Relaxed point defects in MgGa2N2 (P63/mmc)

Each is one defect in a periodic cell, named by the atoms that it adds and removes. Nearby atoms may have rearranged, and its site needn't be the most stable one. Unless it was free, the lattice is the bulk crystal's, which may come from another functional.

One interstitial H atom (Ga28HMg14N28, net moment 1 μB), relaxed in r2SCAN with the lattice free:
71
Lattice="-6.1625 -5.3369 0 -7.7031 2.6685 0 0 0 -14.1224" pbc="T T T"
Mg -10.803 -2.681 -14.121
Mg -7.725 -2.68 -14.12
Mg -3.101 -0.009 -14.12
N -9.264 -3.569 -12.755
N -6.185 -3.57 -12.752
N -10.803 -0.902 -12.753
N -7.73 -0.897 -12.77
N -4.641 -0.899 -12.753
N -1.553 -0.896 -12.77
N -6.182 1.759 -12.77
Ga -7.725 -4.463 -11.815
Ga -12.345 -1.792 -11.825
Ga -9.259 -1.79 -11.815
Ga -6.183 -1.789 -11.825
Ga -3.1 -1.79 -11.824
Ga -7.723 0.878 -11.817
Ga -4.644 0.882 -11.815
H -4.646 -2.681 -10.589
Ga -7.725 -4.463 -9.363
Ga -12.345 -1.792 -9.353
Ga -9.259 -1.79 -9.363
Ga -6.183 -1.789 -9.353
Ga -3.1 -1.79 -9.354
Ga -7.723 0.878 -9.36
Ga -4.644 0.882 -9.363
N -9.264 -3.569 -8.422
N -6.185 -3.57 -8.425
N -10.803 -0.902 -8.425
N -7.73 -0.897 -8.408
N -4.641 -0.899 -8.425
N -1.553 -0.896 -8.408
N -6.182 1.759 -8.408
Mg -10.803 -2.681 -7.057
Mg -7.725 -2.68 -7.057
Mg -4.642 -2.68 -7.056
Mg -9.263 -0.011 -7.055
Mg -6.184 -0.011 -7.055
Mg -3.101 -0.009 -7.057
Mg -0.02 -0.013 -7.054
N -7.723 -4.458 -5.693
N -12.345 -1.79 -5.696
N -9.265 -1.791 -5.694
N -6.182 -1.791 -5.696
N -3.102 -1.791 -5.696
N -7.723 0.878 -5.689
N -4.641 0.877 -5.694
Ga -9.264 -3.569 -4.753
Ga -6.182 -3.569 -4.754
Ga -10.805 -0.901 -4.754
Ga -7.723 -0.902 -4.753
Ga -4.642 -0.901 -4.754
Ga -1.562 -0.901 -4.753
Ga -6.182 1.768 -4.753
Ga -9.264 -3.569 -2.302
Ga -6.182 -3.569 -2.301
Ga -10.805 -0.901 -2.302
Ga -7.723 -0.902 -2.302
Ga -4.642 -0.901 -2.302
Ga -1.562 -0.9 -2.302
Ga -6.182 1.768 -2.302
N -7.723 -4.458 -1.362
N -12.345 -1.79 -1.359
N -9.265 -1.791 -1.362
N -6.182 -1.791 -1.36
N -3.102 -1.791 -1.36
N -7.723 0.878 -1.366
N -4.641 0.877 -1.362
Mg -4.642 -2.68 0.001
Mg -9.263 -0.011 -0.001
Mg -6.184 -0.011 -0.001
Mg -0.02 -0.013 -0.001
